Relaxed surfaces of MgCdO2 (I41/amd)

Miller indices refer to the conventional cell with roughly a = 4.4 Å, c = 9.2 Å. A slab's termination, or an adsorbate's site, needn't be the most stable one. Unless it was free, the lattice is the bulk crystal's, which may come from another functional.

A (100) slab (10 Cd, 10 Mg and 20 O atoms), relaxed in r2SCAN:
40
Lattice="4.4977 0 0 0 8.9829 0 0 0 23.3754" pbc="T T F"
Cd 0 4.449 7.122
Cd 2.249 6.78 7.122
O 2.249 0.144 7.19
O 0 2.101 7.19
O 2.249 4.328 7.239
O 0 6.9 7.239
Mg 0 0.039 7.346
Mg 2.249 2.207 7.346
Mg 2.249 4.512 9.425
O 0 4.658 9.422
O 2.249 6.571 9.422
Mg 0 6.716 9.425
Cd 0 2.278 9.453
O 2.249 2.418 9.46
O 0 8.811 9.46
Cd 2.249 8.951 9.453
O 2.249 0.174 11.688
O 0 2.072 11.688
Mg 2.249 2.247 11.688
O 2.249 4.323 11.688
Cd 0 4.5 11.688
Cd 2.249 6.728 11.688
O 0 6.906 11.688
Mg 0 8.981 11.688
Cd 0 2.278 13.923
O 2.249 2.418 13.916
O 0 8.811 13.916
Cd 2.249 8.951 13.923
Mg 2.249 4.512 13.95
O 0 4.658 13.953
O 2.249 6.571 13.953
Mg 0 6.716 13.95
Mg 0 0.039 16.029
Mg 2.249 2.207 16.029
O 2.249 4.328 16.137
O 0 6.9 16.137
O 2.249 0.144 16.185
O 0 2.101 16.185
Cd 0 4.449 16.254
Cd 2.249 6.78 16.254

A (001) slab (6 Cd, 6 Mg and 12 O atoms), relaxed in r2SCAN:
24
Lattice="4.4977 0 0 0 4.4977 0 0 0 25.9576" pbc="T T F"
O 0 2.249 7.213
Cd 0 0 7.275
O 2.249 0 7.508
Mg 2.249 2.249 7.472
O 2.249 2.249 9.47
Mg 2.249 0 9.606
Cd 0 2.249 9.61
O 0 0 9.764
O 2.249 0 11.675
Mg 0 0 11.846
Cd 2.249 2.249 11.87
O 0 2.249 12.033
O 0 0 13.924
Cd 2.249 0 14.088
Mg 0 2.249 14.111
O 2.249 2.249 14.283
O 0 2.249 16.194
Cd 0 0 16.347
Mg 2.249 2.249 16.352
O 2.249 0 16.488
O 2.249 2.249 18.449
Mg 2.249 0 18.486
O 0 0 18.744
Cd 0 2.249 18.683
